Relaxed structures: P-6m2 TaN(10-10) on Pnma TiSi(110)

9 cells of TaN(10-10) on 2 of TiSi(110), with [1-219] along [1-11]; the film is strained by +2.8% and −4.9% in the plane and +0.5% along its normal. The learned potential PET-MAD placed the film on the substrate, for up to three pairs of terminations. DFT then relaxed up to 6 Å on each side of the interface, with the rest of the substrate held and the rest of the film rigid, and the same atoms of each slab alone.

The strained slab of P-6m2 TaN(10-10) alone (45 N and 45 Ta atoms), relaxed in r2SCAN+rVV10:
90
Lattice="4.9881 7.4433 0 -4.9881 7.4433 0 0 0 24" pbc="T T F"
N -0.085 3.523 6.578
N 2.131 5.177 6.578
N -1.748 6.004 6.578
N 4.348 6.831 6.578
N 0.469 7.658 6.579
N -3.411 8.485 6.579
N 2.686 9.312 6.579
N -1.194 10.139 6.579
N 1.023 11.793 6.579
Ta -0.362 1.455 7.19
Ta 1.854 3.109 7.19
Ta -2.025 3.937 7.19
Ta 0.192 5.59 7.19
Ta -3.688 6.418 7.19
Ta 2.409 7.244 7.19
Ta -1.471 8.072 7.19
Ta 0.746 9.725 7.19
Ta -0.917 12.207 7.19
N 0.746 2.282 8.936
N -0.917 4.763 8.936
N 1.3 6.417 8.936
N -2.579 7.244 8.936
N 3.517 8.071 8.936
N -0.362 8.898 8.936
N 1.854 10.552 8.936
N -2.025 11.379 8.936
N 0.192 13.033 8.936
Ta -1.194 2.696 9.79
Ta 1.023 4.35 9.79
Ta -2.857 5.177 9.79
Ta 3.24 6.004 9.79
Ta -0.64 6.831 9.79
Ta -4.519 7.658 9.79
Ta 1.577 8.485 9.79
Ta -2.302 9.312 9.79
Ta -0.086 10.966 9.79
N -0.086 3.523 11.495
N 2.131 5.177 11.495
N -1.749 6.005 11.495
N 4.348 6.832 11.495
N 0.468 7.659 11.495
N -3.411 8.486 11.495
N 2.685 9.313 11.495
N -1.194 10.14 11.495
N 1.022 11.794 11.495
Ta -0.364 1.456 12.347
Ta 1.853 3.11 12.347
Ta -2.027 3.937 12.347
Ta 0.19 5.591 12.347
Ta -3.689 6.418 12.347
Ta 2.407 7.245 12.347
Ta -1.472 8.072 12.347
Ta 0.745 9.726 12.347
Ta -0.918 12.207 12.347
N 0.743 2.284 14.041
N -0.92 4.765 14.041
N 1.297 6.419 14.041
N -2.583 7.247 14.041
N 3.514 8.074 14.041
N -0.366 8.901 14.041
N 1.851 10.555 14.041
N -2.029 11.382 14.041
N 0.188 13.036 14.041
Ta -1.196 2.7 14.892
Ta 1.021 4.354 14.892
Ta -2.858 5.181 14.892
Ta 3.238 6.008 14.892
Ta -0.641 6.835 14.892
Ta -4.521 7.662 14.892
Ta 1.575 8.489 14.892
Ta -2.304 9.316 14.892
Ta -0.087 10.97 14.892
N -0.091 3.529 16.584
N 2.126 5.183 16.584
N -1.754 6.01 16.584
N 4.343 6.837 16.584
N 0.463 7.664 16.584
N -3.416 8.491 16.584
N 2.68 9.318 16.584
N -1.199 10.145 16.584
N 1.018 11.8 16.584
Ta -0.364 1.464 17.43
Ta 1.853 3.118 17.43
Ta -2.027 3.945 17.43
Ta 0.19 5.599 17.43
Ta -3.69 6.426 17.43
Ta 2.407 7.253 17.43
Ta -1.473 8.08 17.43
Ta 0.744 9.735 17.43
Ta -0.918 12.216 17.43

The interface (45 N, 32 Si, 45 Ta and 32 Ti atoms), relaxed in r2SCAN+rVV10:
154
Lattice="4.9881 7.4433 0 -4.9881 7.4433 0 0 0 38.4" pbc="T T F"
Ti -3.042 5.649 7.202
Ti 1.946 5.649 7.202
Si -0.548 4.837 7.273
Si -0.548 12.28 7.273
Si -3.206 8.117 7.498
Si 1.782 8.117 7.498
Ti -0.623 7.326 8.152
Ti 4.365 7.326 8.152
Ti 0.637 2.788 8.579
Ti 0.637 10.232 8.579
Si -1.806 9.532 8.748
Si 3.182 9.532 8.748
Si 0.682 5.229 9.262
Si 0.682 12.672 9.262
Ti -1.872 4.489 9.636
Ti -1.872 11.932 9.636
Ti -3.138 7.371 10.08
Ti 1.85 7.371 10.08
Si -0.746 6.614 10.543
Si 4.242 6.614 10.543
Si -3.185 9.805 10.777
Si 1.803 9.805 10.777
Ti -0.634 1.622 11.181
Ti -0.634 9.065 11.181
Ti 0.635 4.475 11.688
Ti 0.636 11.918 11.688
Si -1.774 3.738 12.084
Si -1.774 11.181 12.084
Si -4.266 6.939 12.354
Si 0.722 6.939 12.354
Ti -1.855 6.191 12.772
Ti 3.133 6.191 12.772
Ti -3.133 9.07 13.242
Ti 1.855 9.07 13.242
Si 4.281 8.322 13.65
Si -0.717 8.308 13.669
Si 1.802 4.109 13.95
Si 1.77 11.555 13.924
Ti -0.622 3.37 14.31
Ti -0.622 10.786 14.28
Ti 0.636 6.21 14.854
Ti 0.618 13.667 14.877
Si -1.836 5.509 15.241
Si 3.216 5.444 15.356
Si 0.751 1.2 15.539
Si 0.732 8.655 15.554
Ti 3.154 7.941 15.909
Ti -1.835 7.96 15.978
Ti 1.883 10.826 16.336
Ti 1.863 3.367 16.408
Si -0.634 2.62 16.695
Si -0.666 10.167 16.683
Si 1.707 5.783 17.233
Si -3.344 5.746 17.298
Ti -0.728 5.043 17.381
Ti -0.767 12.553 17.916
Ti 0.568 8.042 18.224
Ti -4.427 8.015 18.266
Si 3.018 7.25 18.468
Si 0.668 3.356 18.645
Si -1.86 6.989 18.59
Si 0.763 10.67 18.607
Ti -1.747 9.563 18.735
Ti 3.113 9.714 18.693
N 0.369 4.372 20.231
N -1.936 6.117 20.24
N 1.935 6.923 20.238
N -0.302 8.551 20.226
N -4.183 7.751 20.341
N 1.459 11.036 20.281
N -0.823 12.683 20.271
N 3.573 9.417 20.536
N -2.454 10.206 20.479
Ta 2.258 4.84 21.05
Ta 0.029 6.494 20.996
Ta 3.888 7.327 21.033
Ta 1.103 13.124 20.997
Ta 0.555 2.321 21.091
Ta -1.626 4.042 21.058
Ta -2.226 8.14 21.103
Ta 1.642 8.959 21.082
Ta -0.531 10.659 21.078
N -2.758 4.848 22.727
N 1.122 5.667 22.73
N -1.092 7.311 22.746
N 0.008 13.93 22.742
N -0.54 3.201 22.775
N 2.768 8.134 22.773
N -3.319 8.966 22.796
N 0.564 9.806 22.763
N -1.646 11.47 22.774
Ta -0.275 1.111 23.622
Ta 1.4 3.602 23.62
Ta -0.817 5.257 23.599
Ta 3.058 6.08 23.607
Ta -3.042 6.898 23.608
Ta 0.836 7.723 23.61
Ta -1.372 9.389 23.625
Ta 2.505 10.218 23.617
Ta 0.296 11.88 23.608
N 0.288 4.425 25.313
N -1.929 6.079 25.313
N 1.951 6.906 25.313
N -4.146 7.733 25.313
N -0.266 8.56 25.313
N 3.613 9.387 25.313
N -2.483 10.214 25.313
N 1.396 11.041 25.313
N -0.821 12.695 25.313
Ta 0.566 2.357 26.165
Ta -1.651 4.011 26.165
Ta 2.228 4.838 26.165
Ta 0.011 6.492 26.165
Ta 3.891 7.319 26.165
Ta -2.205 8.146 26.165
Ta 1.674 8.973 26.165
Ta -0.543 10.628 26.165
Ta 1.12 13.109 26.165
N -0.541 3.186 27.859
N -2.758 4.84 27.859
N 1.122 5.667 27.859
N -1.095 7.321 27.859
N 2.785 8.148 27.859
N -3.312 8.975 27.859
N 0.568 9.802 27.859
N -1.649 11.456 27.859
N 0.013 13.937 27.859
Ta -0.265 1.12 28.71
Ta 1.397 3.601 28.71
Ta -0.82 5.255 28.71
Ta 3.06 6.082 28.71
Ta -3.036 6.909 28.71
Ta 0.843 7.736 28.71
Ta -1.374 9.39 28.71
Ta 2.506 10.217 28.71
Ta 0.289 11.871 28.71
N 0.293 4.431 30.402
N -1.924 6.085 30.402
N 1.955 6.912 30.402
N -4.141 7.739 30.402
N -0.262 8.566 30.402
N 3.618 9.393 30.402
N -2.478 10.22 30.402
N 1.401 11.047 30.402
N -0.816 12.701 30.402
Ta 0.566 2.366 31.247
Ta -1.651 4.02 31.247
Ta 2.229 4.847 31.247
Ta 0.012 6.501 31.247
Ta 3.891 7.328 31.247
Ta -2.205 8.155 31.247
Ta 1.675 8.982 31.247
Ta -0.543 10.636 31.247
Ta 1.12 13.117 31.247
